Relaxed structures from a DFT study of CpH adsorbed on Mo/N-terminated β-Mo2N(001)

They can include metastable forms and reference structures, such as a clean host or a free molecule. Learned potentials proposed many of the starting structures, and made any amorphous part.

A slab (C5H6Mo72N36), relaxed in rev-vdW-DF2 with the first 72 atoms held:
119
Lattice="12.0037 0 0 -3.0009 9.0027 0 0 0 27.5" pbc="T T F"
Mo 1.511 1.5 6
Mo 7.512 1.5 6
Mo -1.49 4.501 6
Mo 4.511 4.501 6
Mo 1.51 7.502 6
Mo 7.512 7.502 6
N 0.01 0 6.094
N 6.012 0 6.094
N 3.011 3.001 6.094
N 9.013 3.001 6.094
N 0.01 6.002 6.094
N 6.012 6.002 6.094
Mo 4.511 1.5 6.189
Mo 10.513 1.5 6.189
Mo 1.511 4.501 6.189
Mo 7.512 4.501 6.189
Mo -1.49 7.502 6.189
Mo 4.511 7.502 6.189
Mo 3.011 0 7.997
Mo 9.013 0 7.997
Mo 0.01 3.001 7.997
Mo 6.012 3.001 7.997
Mo 3.011 6.002 7.997
Mo 9.013 6.002 7.997
N 1.511 1.5 8.091
N 7.512 1.5 8.091
N -1.49 4.501 8.091
N 4.511 4.501 8.091
N 1.51 7.502 8.091
N 7.512 7.502 8.091
Mo 0.01 0 8.185
Mo 6.012 0 8.185
Mo 3.011 3.001 8.185
Mo 9.013 3.001 8.185
Mo 0.01 6.002 8.185
Mo 6.012 6.002 8.185
Mo 4.511 1.5 9.993
Mo 10.513 1.5 9.993
Mo 1.511 4.501 9.993
Mo 7.512 4.501 9.993
Mo -1.49 7.502 9.993
Mo 4.511 7.502 9.993
N 3.011 0 10.088
N 9.013 0 10.088
N 0.01 3.001 10.088
N 6.012 3.001 10.088
N 3.011 6.002 10.088
N 9.013 6.002 10.088
Mo 1.511 1.5 10.182
Mo 7.512 1.5 10.182
Mo -1.49 4.501 10.182
Mo 4.511 4.501 10.182
Mo 1.51 7.502 10.182
Mo 7.512 7.502 10.182
Mo 0.01 0 11.99
Mo 6.012 0 11.99
Mo 3.011 3.001 11.99
Mo 9.013 3.001 11.99
Mo 0.01 6.002 11.99
Mo 6.012 6.002 11.99
N 4.511 1.5 12.084
N 10.513 1.5 12.084
N 1.511 4.501 12.084
N 7.512 4.501 12.084
N -1.49 7.502 12.084
N 4.511 7.502 12.084
Mo 3.011 0 12.178
Mo 9.013 0 12.178
Mo 0.01 3.001 12.178
Mo 6.012 3.001 12.178
Mo 3.011 6.002 12.178
Mo 9.013 6.002 12.178
N 9.006 3.01 14.019
N -2.983 8.992 14.043
N 6.015 0.004 14.059
Mo 1.523 1.48 14.126
N 3.009 2.996 14.054
N 0.022 5.99 14.057
N 6.007 6.008 14.063
Mo 7.531 1.523 14.157
Mo 10.484 1.494 14.225
Mo 4.503 4.513 14.161
Mo 10.495 4.48 14.151
Mo 1.519 7.493 14.162
Mo 7.525 7.515 14.175
Mo 4.51 1.495 14.26
Mo 1.54 4.519 14.256
Mo 7.521 4.514 14.269
Mo -1.493 7.483 14.26
Mo 4.478 7.484 14.257
Mo 9.042 0.065 16.022
Mo 3.071 3.028 16.049
Mo 5.989 3.009 15.979
Mo 0.014 6.028 16.048
Mo 3.007 5.997 15.981
Mo 9.018 6.012 16
Mo 0.024 8.988 15.987
Mo 11.965 0.06 16.07
Mo -0.043 2.937 16.114
Mo 6.013 5.995 16.052
Mo 2.962 8.978 16.055
N 1.619 1.491 16.245
Mo 9.092 2.9 16.174
N 7.407 1.513 16.274
N -1.498 4.535 16.258
N 7.505 7.496 16.317
N 4.518 4.538 16.361
N 1.515 7.47 16.361
C 9.776 1.45 17.81
C 11.257 1.443 17.786
H 9.208 0.499 18.081
H 11.821 0.515 18.138
C -0.271 2.729 18.308
C 9.31 2.713 18.382
H 0.692 2.768 18.825
H -1.479 4.504 18.834
H 8.367 2.744 18.934
C 10.534 3.411 18.975
H 10.572 3.23 20.069

A slab (C5H6Mo72N36), relaxed in rev-vdW-DF2 with the first 72 atoms held:
119
Lattice="12.0037 0 0 -3.0009 9.0027 0 0 0 27.5" pbc="T T F"
Mo 1.511 1.5 6
Mo 7.512 1.5 6
Mo -1.49 4.501 6
Mo 4.511 4.501 6
Mo 1.51 7.502 6
Mo 7.512 7.502 6
N 0.01 0 6.094
N 6.012 0 6.094
N 3.011 3.001 6.094
N 9.013 3.001 6.094
N 0.01 6.002 6.094
N 6.012 6.002 6.094
Mo 4.511 1.5 6.189
Mo 10.513 1.5 6.189
Mo 1.511 4.501 6.189
Mo 7.512 4.501 6.189
Mo -1.49 7.502 6.189
Mo 4.511 7.502 6.189
Mo 3.011 0 7.997
Mo 9.013 0 7.997
Mo 0.01 3.001 7.997
Mo 6.012 3.001 7.997
Mo 3.011 6.002 7.997
Mo 9.013 6.002 7.997
N 1.511 1.5 8.091
N 7.512 1.5 8.091
N -1.49 4.501 8.091
N 4.511 4.501 8.091
N 1.51 7.502 8.091
N 7.512 7.502 8.091
Mo 0.01 0 8.185
Mo 6.012 0 8.185
Mo 3.011 3.001 8.185
Mo 9.013 3.001 8.185
Mo 0.01 6.002 8.185
Mo 6.012 6.002 8.185
Mo 4.511 1.5 9.993
Mo 10.513 1.5 9.993
Mo 1.511 4.501 9.993
Mo 7.512 4.501 9.993
Mo -1.49 7.502 9.993
Mo 4.511 7.502 9.993
N 3.011 0 10.088
N 9.013 0 10.088
N 0.01 3.001 10.088
N 6.012 3.001 10.088
N 3.011 6.002 10.088
N 9.013 6.002 10.088
Mo 1.511 1.5 10.182
Mo 7.512 1.5 10.182
Mo -1.49 4.501 10.182
Mo 4.511 4.501 10.182
Mo 1.51 7.502 10.182
Mo 7.512 7.502 10.182
Mo 0.01 0 11.99
Mo 6.012 0 11.99
Mo 3.011 3.001 11.99
Mo 9.013 3.001 11.99
Mo 0.01 6.002 11.99
Mo 6.012 6.002 11.99
N 4.511 1.5 12.084
N 10.513 1.5 12.084
N 1.511 4.501 12.084
N 7.512 4.501 12.084
N -1.49 7.502 12.084
N 4.511 7.502 12.084
Mo 3.011 0 12.178
Mo 9.013 0 12.178
Mo 0.01 3.001 12.178
Mo 6.012 3.001 12.178
Mo 3.011 6.002 12.178
Mo 9.013 6.002 12.178
N 3.011 3 14.025
N 3.013 9.002 14.032
Mo 1.513 1.508 14.147
Mo 7.509 1.486 14.132
N 9.016 3.001 14.055
Mo 4.515 4.494 14.142
N 0.004 6.003 14.058
N 6.018 5.999 14.061
Mo 1.519 7.508 14.131
N -2.991 9.002 14.059
Mo -1.49 4.503 14.16
Mo 7.521 7.489 14.162
Mo 4.516 1.495 14.285
Mo 10.516 1.504 14.265
Mo 1.519 4.502 14.27
Mo 7.541 4.528 14.254
Mo -1.522 7.477 14.253
Mo 4.493 7.506 14.279
Mo 3.064 0.068 16.038
Mo 5.952 2.939 16.037
Mo 0.003 3.005 15.984
Mo 9.034 3.016 16.049
Mo -0.003 5.976 16.049
Mo 3.012 5.989 15.986
Mo 9.014 6.001 15.983
Mo 6.034 8.995 15.977
Mo 6.004 0.005 16.12
Mo 3.007 3.004 16.065
Mo 6.007 6.038 16.052
Mo 8.987 9 16.052
N 7.579 1.484 16.235
N 1.509 7.45 16.234
N 1.472 1.513 16.275
N 4.518 4.521 16.271
N -1.497 4.509 16.35
N 7.526 7.488 16.352
H 3.111 2.911 18.056
C 3.623 0.649 18.163
C 5.37 2.391 18.165
C 4.961 0.076 18.431
C 5.94 1.053 18.433
C 3.872 2.146 18.447
H 6.983 0.883 18.704
H 2.128 8.036 18.705
H 2.809 0.212 18.762
H 5.809 3.206 18.762
H 3.676 2.34 19.526
